Cubic NaRa2O6I from first principles

The starting structure is a guess, made by putting other elements into another crystal's structure, with its cell estimated from like compounds, by learned potentials and a fit to DFT's volumes.

The geometry is from r2SCAN (our DFT code, 540 eV cutoff) under symmetry constraints. Values from the hybrid HSE06 (our DFT code) and PBEsol (our DFT code) follow a separate relaxation.

Computing times, on virtual CPUs of a shared AMD EPYC server
Method | k-points | One run
r2SCAN (our DFT code) | 5×5×5 | 27 s on 1 CPU
PBEsol (our DFT code) | 5×5×5 | 19 s on 1 CPU
r2SCAN+D3(BJ) (our DFT code) | 5×5×5 | 13 s on 1 CPU
TM (VASP) | 5×5×5 | not given
DD-r2SCANH (VASP) | 3×3×3 | not given
HSE06 (our DFT code) | 3×3×3 | 35 s on 1 CPU
One run is the wall time to compute the 10-atom cell from scratch, at fixed geometry with those k-points, plus any analysis of its bands, orbitals and charges, which differs between methods. One run of DD-r2SCANH (VASP) leaves out the run for its permittivity. Semilocal runs correct the energies, forces and stresses of HSE06 (our DFT code) for a coarse k-mesh, and a single run's time leaves them out.

Spin-orbit coupling is left out of the properties listed below, though the crystal holds I and Ra. The formation energy's elemental references include the I2 molecule. The HSE06 k-mesh is coarse, which can put its gap about 0.05 eV off.

Property | r2SCAN | HSE06 | PBEsol
Band gap (eV) | 3.03 | 4.32 | 2.28
Formation energy (eV/atom) | −1.964 | −1.760 | −1.865
Volume per atom (Å³) | 15.33 | 15.31 | 15.09
Mean static permittivity | 11.7 | n/a | 13.1
Bulk modulus (GPa) | n/a | 79 | 81
Harmonic-mean electron mass (m_e) | 0.459 | 0.427 | 0.435

In r2SCAN the gap is direct; the valence edge is mainly O p; the conduction edge is mainly O p and I s. The hybrid DD-r2SCANH in the program VASP disagrees on the band gap, giving 5.62 eV.

At 0 K, r2SCAN finds no imaginary vibration at the zone centre.

The crystal is cubic (Fm-3m). Its primitive cell in POSCAR format:
NaRa2O6I
1.0
0 4.2478 4.2478
4.2478 0 4.2478
4.2478 4.2478 0
O Na I Ra
6 1 1 2
Direct
0.7225 0.2775 0.2775
0.2775 0.7225 0.7225
0.2775 0.7225 0.2775
0.7225 0.2775 0.7225
0.2775 0.2775 0.7225
0.7225 0.7225 0.2775
0 0 0
0.5 0.5 0.5
0.25 0.25 0.25
0.75 0.75 0.75

Na has 6 O at 2.36 Å; I has 6 O at 1.89 Å.